Relaxed crystal structures

CaFeO3 (P21/m), relaxed in r2SCAN+U:
{"group": "P2_1/m", "cell": {"a": 3.032, "b": 7.152, "c": 5.071, "beta": 102.71}, "sites": [["Ca", "2e", 0.2861, 0.25, 0.5143], ["Fe", "2a", 0, 0, 0], ["O", "2e", 0.9358, 0.25, 0.8721], ["O", "4f", 0.3311, 0.5495, 0.7437]]}

Ca2Fe3O7 (P-1), relaxed in r2SCAN+U:
{"group": "P-1", "cell": {"a": 3.033, "b": 5.128, "c": 8.899, "alpha": 104.88, "beta": 89.45, "gamma": 74.95}, "sites": [["Ca", "2i", 0.676, 0.6226, 0.2025], ["Fe", "1a", 0, 0, 0], ["Fe", "2i", 0.866, 0.2293, 0.4172], ["O", "2i", 0.3126, 0.2746, 0.0425], ["O", "2i", 0.0114, 0.9767, 0.2099], ["O", "2i", 0.2592, 0.4734, 0.3746], ["O", "1f", 0.5, 0, 0.5]]}

Ca3Fe3O8 (Cm), relaxed in r2SCAN+U:
{"group": "Cm", "cell": {"a": 9.345, "b": 5.392, "c": 6.49, "beta": 90.97}, "sites": [["Ca", "2a", 0, 0, 0], ["Ca", "2a", 0.3241, 0, 0.32], ["Ca", "2a", 0.6599, 0, 0.6258], ["Fe", "2a", 0.3308, 0, 0.8238], ["Fe", "2a", 0.662, 0, 0.1286], ["Fe", "2a", 0.9977, 0, 0.4978], ["O", "2a", 0.1371, 0, 0.7091], ["O", "2a", 0.5294, 0, 0.9155], ["O", "4b", 0.08, 0.2453, 0.3196], ["O", "4b", 0.2926, 0.2566, 0.036], ["O", "4b", 0.3729, 0.263, 0.5957]]}

Ca3Fe3O8 (P2/m), relaxed in r2SCAN+U:
{"group": "P2/m", "cell": {"a": 5.386, "b": 3.854, "c": 8.17, "beta": 108.47}, "sites": [["Ca", "1a", 0, 0, 0], ["Ca", "2m", 0.3727, 0, 0.6715], ["Fe", "1e", 0.5, 0.5, 0], ["Fe", "2n", 0.1529, 0.5, 0.3305], ["O", "1d", 0.5, 0, 0], ["O", "1h", 0.5, 0.5, 0.5], ["O", "2m", 0.1501, 0, 0.3618], ["O", "2n", 0.2126, 0.5, 0.7674], ["O", "2n", 0.2524, 0.5, 0.1303]]}
